Relaxed structures: amorphous Ti37Al36Hf27 oxide

A learned potential made each cell by melting and quenching, and DFT then relaxed it at 0 K.

A cell of the glass, with its volume free (Al14Hf9O65Ti13), relaxed in r2SCAN+rVV10:
101
Lattice="10.4523 0 0 0 10.4523 0 0 0 10.4523" pbc="T T T"
O 0.623 3.788 0.068
O 5.846 5.421 0.071
O 3.881 7.564 0.142
O 3.911 3.394 0.245
Hf 3.748 9.834 0.246
O 5.939 9.207 0.278
O 9.89 10.298 0.41
O 10.2 7.432 0.53
O 8.918 2.372 0.585
Ti 5.406 2.449 0.677
Ti 2.435 4.37 0.789
O 8.672 5.083 0.836
O 7.583 7.19 0.813
O 2.769 0.754 1.29
Al 9.76 3.775 1.279
O 1.877 6.048 1.397
O 6.809 1.092 1.531
O 2.176 8.501 1.492
Ti 8.66 0.76 1.584
Ti 6.896 5.371 1.603
Hf 1.11 10.166 1.622
O 6.539 3.572 1.846
O 8.009 9.531 2.057
Al 6.259 9.862 2.054
O 5.6 6.805 2.191
O 4.463 9.431 2.243
O 2.018 3.094 2.273
O 3.698 5.015 2.393
Hf 3.478 7.15 2.419
Hf 9.014 7.759 2.365
O 10.218 1.173 2.642
O 4.701 2.349 2.887
O 10.081 3.724 3.042
O 10.387 9.016 2.992
O 9.827 6.316 3.443
Hf 3.954 0.568 3.634
Ti 0.839 2.396 3.62
Al 6.174 3.412 3.623
Ti 3.339 3.744 3.638
O 7.029 5.11 3.557
O 2.038 10.287 3.581
O 6.071 10.386 3.779
O 2.002 7.506 3.914
O 7.526 7.777 3.858
Ti 6.214 6.665 4.15
O 4.339 7.101 4.336
Al 1.099 8.987 4.305
O 2.7 2.101 4.524
O 1.688 4.208 4.597
Ti 0.014 5.175 4.604
O 4.904 4.15 4.706
O 7.077 2.448 4.812
O 0.393 2.017 5.5
Ti 2.839 6.959 5.542
Hf 6.598 0.449 5.623
O 4.501 0.554 5.565
O 9.194 4.384 5.669
O 0.514 9.55 5.842
O 0.872 6.31 5.892
O 6.17 6.298 6.076
Al 2.017 2.622 6.249
O 8.491 1.086 6.298
Ti 8.162 3.079 6.318
Al 10.172 0.584 6.376
Al 5.089 4.653 6.446
O 2.941 8.457 6.417
O 3.374 5.485 6.452
O 8.855 7.213 6.602
O 6.853 9.246 6.819
O 3.769 3.029 6.971
O 2.294 1.04 7.084
O 6.733 3.896 7.074
Al 4.11 1.234 7.198
Ti 7.219 7.356 7.217
Al 10.405 6.799 7.293
O 5.903 1.18 7.47
O 1.455 3.722 7.626
Hf 1.932 9.613 7.742
Al 3.074 4.559 8.013
O 10.449 0.097 8.073
O 4.802 4.942 8.235
O 9.143 3.04 8.262
O 1.034 7.778 8.259
O 3.994 10.083 8.405
O 5.808 7.91 8.622
O 10.096 5.692 8.699
O 7.471 5.989 8.679
Hf 6.101 10.005 8.701
Al 0.152 3.99 8.768
Al 6.342 4.602 8.883
O 8.611 8.309 8.991
Al 9.335 9.898 9.231
O 7.895 0.496 9.26
Al 8.131 2.233 9.457
O 2.419 5.397 9.487
O 6.615 3.055 9.698
O 1.9 9.461 9.822
Ti 8.836 6.676 9.877
O 5.03 0.954 10.173
Hf 1.686 7.28 10.206
Ti 5.712 7.317 10.326

A cell of the glass, with its volume free (Al14Hf10O67Ti13), relaxed in r2SCAN+rVV10:
104
Lattice="10.5021 0 0 0 10.5021 0 0 0 10.5021" pbc="T T T"
Al 7.767 6.106 0.009
Al 6.098 3.423 0.106
O 7.528 4.432 0.279
Hf 4.458 6.91 0.305
O 2.256 9.741 0.488
O 0.494 2.087 0.63
Hf 9.101 2.886 0.586
O 10.191 4.773 0.68
O 6.802 9.749 0.703
Al 9.568 8.276 0.769
Al 7.564 0.739 1.035
O 4.618 0.442 1.103
O 4.633 3.559 1.067
O 6.925 2.299 1.172
Ti 1.622 4.746 1.316
O 3.05 5.846 1.296
O 8.634 6.793 1.429
Hf 0.714 0.356 1.514
Ti 3.757 1.971 1.667
O 5.599 5.97 1.921
O 8.985 1.005 2.031
O 4.274 8.283 2.019
Al 5.541 9.543 1.988
O 10.2 9.006 2.241
O 2.47 3.55 2.301
Al 9.503 5.362 2.356
O 9.463 3.481 2.623
O 2.487 0.999 2.667
O 0.692 5.703 2.772
Hf 4.289 4.666 2.885
O 6.74 8.332 2.863
O 4.638 2.513 3.343
O 6.024 0.136 3.376
Ti 6.814 6.455 3.358
O 0.278 0.646 3.518
Al 3.609 7.953 3.629
Ti 9.246 1.989 3.65
O 8.275 5.432 3.675
O 1.891 8.28 3.796
O 3.301 6.186 3.87
O 5.858 4.941 4.225
Al 1.463 6.536 4.15
O 7.579 2.332 4.313
Hf 10.494 9.155 4.262
Ti 6.837 9.249 4.521
Hf 1.894 1.425 4.635
Ti 5.376 1.49 4.691
O 8.562 9.682 4.688
O 10.29 7.228 4.808
O 4.705 8.73 4.781
O 2.559 3.224 5.049
O 6.881 7.332 5.046
O 10.422 2.311 5.161
O 3.747 0.713 5.389
Hf 7.321 4.018 5.447
O 1.418 5.702 5.75
O 1.155 10.238 5.683
O 6.157 0.14 5.962
O 5.665 2.741 6.086
O 9.173 4.565 6.163
Al 10.026 6.131 6.185
Al 2.386 4.271 6.38
O 2.866 8.162 6.586
Hf 4.318 9.568 6.568
Al 6.945 6.968 6.754
O 7.951 2.444 6.981
O 6.468 5.26 6.997
O 8.673 7.235 6.987
Hf 10.005 2.625 7.116
O 3.602 5.476 7.066
O 5.842 8.194 7.427
Al 0.988 10.405 7.428
Ti 6.551 1.454 7.548
Ti 2.354 6.764 7.468
O 1.462 1.67 7.596
O 1.046 4.009 7.609
O 9.869 0.645 7.708
O 3.52 3.215 7.768
O 0.404 6.38 7.839
Ti 5.055 4.381 7.984
O 0.346 8.835 8.103
O 7.462 10.488 8.222
O 4.991 0.18 8.389
O 2.513 9.992 8.438
Al 9.607 7.533 8.493
Ti 2.195 2.795 8.868
O 5.963 2.847 8.868
O 9.634 3.396 9.067
Al 9.11 10.405 9.093
Ti 0.031 4.967 9.216
O 8.93 6.012 9.219
Hf 6.423 9.022 9.226
O 2.722 7.234 9.253
O 4.897 5.187 9.516
O 8.538 8.62 9.542
Ti 1.464 8.68 9.7
Ti 3.716 0.017 9.846
O 1.774 4.381 9.917
O 4.566 8.817 10.034
O 8.49 1.2 10.089
O 6.422 7.138 10.097
O 3.074 1.782 10.2
O 0.296 7.381 10.311
O 10.361 9.896 10.382

A cell of the glass, with its volume free (Al12Hf9O62Ti13), relaxed in r2SCAN+rVV10:
96
Lattice="10.401 0 0 0 10.401 0 0 0 10.401" pbc="T T T"
O 8.671 6.318 0.148
Hf 8.527 8.407 0.06
O 3.464 7.055 0.32
O 7.128 10.271 0.378
O 2.621 3.853 0.51
Ti 5.034 7.964 0.577
Ti 7.012 5.759 0.745
O 5.093 4.838 0.852
O 1.053 1.642 0.976
Al 10.352 6.131 1.026
O 6.811 7.665 1.142
Ti 3.458 5.462 1.196
Hf 8.471 3.237 1.313
O 1.762 9.608 1.544
Al 2.459 2.468 1.578
O 10.099 4.339 1.631
O 9.215 9.486 1.702
O 4.627 9.194 1.795
Ti 0.251 0.21 2.114
Ti 7.7 0.34 2.089
O 3.614 1.28 2.102
O 9.192 1.492 2.068
O 1.55 6.04 2.187
O 6.84 2.091 2.282
O 7.467 4.835 2.372
O 9.416 6.781 2.539
O 4.162 6.242 2.782
Ti 3.562 10.102 2.93
O 1.964 3.308 3.026
Al 0.75 4.598 3.106
Ti 8.341 6.095 3.739
O 7.378 9.962 3.699
O 2.393 8.924 3.834
O 0.47 0.295 3.86
Hf 2.533 6.902 3.914
O 6.506 7.011 3.937
O 4.628 3.866 3.981
Hf 6.322 2.79 4.117
O 9.683 4.643 4.216
Al 5.287 5.617 4.16
O 4.797 9.573 4.44
Al 6.352 8.7 4.465
O 1.645 5.221 4.628
O 8.277 2.113 4.668
O 3.312 1.365 4.79
Ti 2.753 3.1 4.824
O 6.856 4.66 4.948
O 4.016 6.331 5.241
O 8.949 6.979 5.243
O 0.95 2.786 5.411
O 1.167 7.56 5.392
Hf 1.039 9.523 5.401
O 5.956 1.362 5.457
Ti 9.626 3.045 5.569
Al 4.408 0.357 5.766
Hf 7.918 0.472 5.981
Hf 0.154 5.88 5.999
O 7.041 8.998 6.076
O 9.534 9.539 6.205
O 3.244 3.854 6.363
O 2.696 9.821 6.481
O 9.133 4.497 6.66
Al 7.252 4.914 6.717
Al 8.482 7.967 6.825
O 9.311 1.816 6.958
Ti 3.743 5.542 6.99
O 7.251 6.616 7.102
O 5.412 4.939 7.196
O 4.841 10.393 7.449
O 1.61 5.609 7.543
O 4.446 7.447 7.536
O 9.908 7.108 7.574
O 7.16 3.558 7.889
O 7.337 0.854 7.991
Ti 3.52 9.024 7.997
Al 6.179 7.467 8.23
Al 8.298 2.33 8.308
O 1.952 8.125 8.581
O 7.768 8.481 8.622
O 1.315 2.637 8.73
Al 0.742 6.853 8.757
O 3.646 4.86 8.868
Ti 1.918 4.256 9.085
Hf 5.825 0.422 9.181
Hf 5.566 4.112 9.162
O 5.273 8.792 9.371
O 3.102 10.103 9.522
O 5.18 2.206 9.552
O 6.034 6.268 9.55
O 0.158 10.301 9.6
Al 0.346 1.639 9.766
O 9.133 2.352 9.848
O 0.787 5.47 9.906
Ti 1.572 9.289 10.115
O 7.295 4.06 10.342
O 0.179 7.782 10.379
